Relaxed point defects in CaSnTi2O6 (Pmn21)

Each is one defect in a periodic cell, named by the atoms that it adds and removes. Nearby atoms may have rearranged, and its site needn't be the most stable one. Unless it was free, the lattice is the bulk crystal's, which may come from another functional.

Sn in place of one O atom (Ca8O47Sn9Ti16, charge +2), loosely relaxed in r2SCAN:
80
Lattice="-7.6562 5.5688 -5.6062 -7.6562 5.5688 5.6062 7.6562 5.5688 -5.6062" pbc="T T T"
O -0.048 9.542 -8.839
O -3.821 9.795 -8.391
Ti 1.649 9.039 -8.285
Ti -1.878 9.67 -8.251
Ca -3.872 12.302 -8.255
O -1.75 11.317 -7.281
O -1.606 8.483 -6.868
O 1.533 8.549 -6.548
O -3.809 7.054 -5.874
O -3.783 12.476 -5.948
O 3.829 6.96 -5.835
O -0.016 6.602 -5.67
O -7.628 12.391 -5.611
O -7.649 6.932 -5.545
Ti 5.685 6.928 -5.452
Ti -5.688 7.067 -5.479
Ti -5.672 12.403 -5.49
Ca -7.68 15.527 -5.507
Ti 1.926 6.913 -5.389
Ti -1.941 6.978 -5.41
Ca -7.678 9.836 -5.386
Ca -0.115 9.935 -5.38
Sn -3.819 9.706 -5.166
O 2.04 5.346 -4.377
O -5.646 5.427 -4.447
O 5.65 5.387 -4.408
O -5.622 10.884 -4.445
O -2.057 11.081 -4.305
O -2.176 5.535 -4.233
O -1.959 8.337 -4.16
O -5.304 13.565 -4.101
O 2.193 8.131 -4.001
O -5.476 8.198 -4.024
O -9.824 13.685 -3.988
O -9.689 8.038 -3.864
O 0.031 9.816 -3.068
O -0.032 4.194 -2.998
O -7.655 9.689 -3.001
O -3.766 9.753 -2.784
O -3.932 4.071 -2.72
Ti -9.667 9.848 -2.674
Ti 1.833 4.189 -2.643
Ti -5.754 9.734 -2.556
Ti -1.798 9.83 -2.633
Ti 1.865 9.774 -2.587
Ca -3.703 12.326 -2.614
Ca -11.522 12.523 -2.578
Ti -2.005 4.204 -2.547
Sn -8.197 7.299 -2.543
Ca -3.245 7.289 -2.504
Sn -5.812 6.017 -2.413
Sn 0.076 7.044 -2.304
Sn -7.731 12.332 -2.313
O -5.727 11.395 -1.691
O 1.834 5.768 -1.637
O -9.551 11.316 -1.581
O -1.821 5.693 -1.487
O -1.749 11.307 -1.522
O -9.302 8.519 -1.273
O -1.64 8.511 -1.283
O -1.682 2.898 -1.242
O 1.656 2.981 -1.211
O 1.617 8.537 -1.245
O -5.95 8.732 -1.045
O -3.801 6.955 -0.174
O -7.615 6.855 -0.018
Ti -9.608 6.999 0.175
Ti -5.718 7.079 0.235
Sn -4.066 4.132 0.345
Ti -1.928 6.907 0.258
Ca -7.756 9.773 0.297
Sn -3.832 9.689 0.448
Sn -11.52 9.708 0.556
O -5.659 5.369 1.083
O -1.95 5.337 1.266
O -9.741 8.283 1.484
O -5.514 8.195 1.654
O -3.86 4.298 2.75
Sn -7.668 7.14 3.267
O -5.837 5.773 4.011

Sn in place of one O atom (Ca8O47Sn9Ti16, charge +4), loosely relaxed in r2SCAN:
80
Lattice="-7.6562 5.5688 -5.6062 -7.6562 5.5688 5.6062 7.6562 5.5688 -5.6062" pbc="T T T"
O 0 9.731 -8.705
O -3.81 10.016 -8.395
Ca -3.816 12.503 -8.251
Ti -1.861 9.749 -8.235
Ti 1.858 9.748 -8.235
O -1.703 8.429 -6.97
O 1.703 8.43 -6.969
O -1.636 11.195 -7.004
O -3.707 6.878 -6.04
O 3.706 6.877 -6.039
O -3.831 12.549 -5.937
Ti -5.468 6.887 -5.693
Ti 5.467 6.887 -5.69
O -0.001 7.067 -5.539
Ca -0.004 9.739 -5.466
O -7.656 12.598 -5.512
Ti -1.883 6.976 -5.392
Ti 1.881 6.977 -5.392
Ti -5.709 12.575 -5.444
Ca -7.656 15.271 -5.422
Ti -2.063 12.53 -5.306
Sn -3.885 9.709 -5.162
O -5.684 5.505 -4.435
O 5.687 5.505 -4.434
O -1.965 5.463 -4.327
O 1.964 5.462 -4.329
O -5.556 11.081 -4.31
Sn -7.655 7.517 -4.225
O -2.246 11.042 -4.232
O -5.432 8.162 -4.107
O -2.216 8.259 -4.106
O 2.216 8.261 -4.107
O -5.446 13.865 -4.118
O -7.656 9.501 -3.382
O 0 9.732 -3.154
O 0 4.038 -3.099
O -3.846 4.444 -2.788
O -11.423 9.761 -2.659
O -3.889 9.764 -2.661
Ca -11.288 12.33 -2.747
Ca -4.025 12.332 -2.745
Ti -1.909 4.219 -2.613
Ti 1.906 4.219 -2.614
Ca -3.846 6.93 -2.646
Ti -9.529 9.684 -2.608
Ti -5.786 9.685 -2.609
Ti -1.873 9.771 -2.639
Ti 1.869 9.771 -2.64
Sn 0 7.1 -2.407
Sn -7.656 12.573 -2.415
Sn -7.657 6.9 -1.738
O -1.671 5.684 -1.495
O 1.673 5.684 -1.494
O -9.213 11.146 -1.532
O -6.098 11.146 -1.532
O -1.675 11.289 -1.521
O -6.017 5.627 -1.399
O -1.612 2.883 -1.265
O 1.611 2.884 -1.265
O -1.659 8.486 -1.317
O 1.662 8.486 -1.317
O -9.193 8.399 -1.237
O -6.116 8.398 -1.238
O -3.825 6.98 -0.332
Ca -0.001 4.617 -0.055
Ti -1.95 7.007 0.161
Ca -7.657 9.946 0.167
O -7.654 6.831 0.315
Ti -5.593 6.961 0.304
Sn -3.769 4.14 0.443
Sn -11.496 9.703 0.488
Sn -3.817 9.705 0.489
O -2.1 5.514 1.298
O -5.406 5.472 1.374
O -2.222 2.592 1.499
O -2.209 8.295 1.488
O -9.938 8.205 1.63
O -5.37 8.207 1.631
Sn -7.656 7.239 3.025
O -5.981 5.72 4.086
